Relaxed structures: PbBi2Te4 on Bi2Se3

In the stack, the two sheets are strained by up to about 3% to share a cell.

The stack (Bi32Pb7Se27Te28), relaxed in r2SCAN+rVV10:
94
Lattice="12.0604 0 0 -6.0302 10.4446 0 0 0 35.7798" pbc="T T F"
Se 0.003 0.002 6.905
Se 8.044 0.003 6.897
Se -2.006 3.486 6.899
Se 2.01 3.48 6.901
Se 6.027 3.482 6.891
Se 0 6.962 6.906
Se 4.014 6.966 6.902
Se 8.037 6.961 6.9
Se -2.008 10.436 6.897
Bi -0.001 2.325 8.517
Bi 4.022 2.32 8.511
Bi 8.039 2.323 8.511
Bi -2.011 5.802 8.521
Bi 2.011 5.8 8.524
Bi 6.028 5.798 8.511
Bi -4.016 9.283 8.512
Bi 0.002 9.287 8.518
Bi 4.017 9.285 8.513
Se 2.015 1.165 10.503
Se 6.039 1.168 10.503
Se 10.032 1.175 10.502
Se -0.009 4.647 10.513
Se 4.021 4.619 10.503
Se 8.028 4.643 10.504
Se -1.992 8.131 10.507
Se 2.013 8.119 10.51
Se 6.03 8.113 10.503
Bi 12.053 0.001 12.434
Bi 4.024 0.013 12.486
Bi 2.003 3.486 12.507
Bi 6.032 3.479 12.514
Bi 10.04 3.485 12.505
Bi 4.024 6.947 12.481
Bi -4.008 6.965 12.475
Bi 0.005 6.964 12.527
Bi 2.004 10.439 12.498
Se -0.026 2.304 14.098
Se 4.003 2.332 14.133
Se 8.039 2.303 14.137
Se -2.008 5.815 14.137
Se 2.019 5.797 14.143
Se 6.06 5.814 14.11
Se -4.032 9.309 14.068
Se -0.005 9.29 14.137
Se 4.035 9.258 14.078
Te 0.305 7.135 17.549
Te 5.491 1.162 17.56
Te 1.206 2.659 17.581
Te 8.919 4.144 17.56
Te 4.597 5.639 17.575
Te -4.001 8.597 17.614
Te 3.747 10.15 17.603
Bi 0.312 0.177 19.22
Bi 8.058 1.674 19.207
Bi 3.763 3.15 19.201
Bi -0.548 4.652 19.177
Bi 7.198 6.123 19.21
Bi 2.883 7.627 19.195
Bi -1.4 9.12 19.196
Te 2.897 0.665 21.198
Te 10.654 2.165 21.194
Te 6.339 3.651 21.222
Te 2.031 5.148 21.187
Te -2.271 6.628 21.186
Te 5.474 8.128 21.188
Te 1.166 9.619 21.2
Pb 5.481 1.165 23.113
Pb 1.172 2.657 23.113
Pb 8.921 4.151 23.113
Pb 4.616 5.638 23.113
Pb 0.311 7.133 23.112
Pb -3.996 8.625 23.111
Pb 3.757 10.119 23.114
Te 0.311 0.17 25.023
Te 8.064 1.66 25.029
Te 3.756 3.157 25.03
Te -0.549 4.645 25.031
Te 7.202 6.139 25.027
Te 2.892 7.633 25.028
Te -1.416 9.119 25.029
Bi 2.899 0.666 27.028
Bi 10.647 2.161 27.026
Bi 6.342 3.655 27.028
Bi 2.029 5.142 27.028
Bi -2.273 6.636 27.027
Bi 5.477 8.128 27.027
Bi 1.172 9.619 27.024
Te 5.479 1.166 28.641
Te 1.171 2.655 28.641
Te 8.926 4.147 28.643
Te 4.618 5.643 28.641
Te 0.31 7.133 28.642
Te -3.999 8.626 28.641
Te 3.756 10.117 28.641
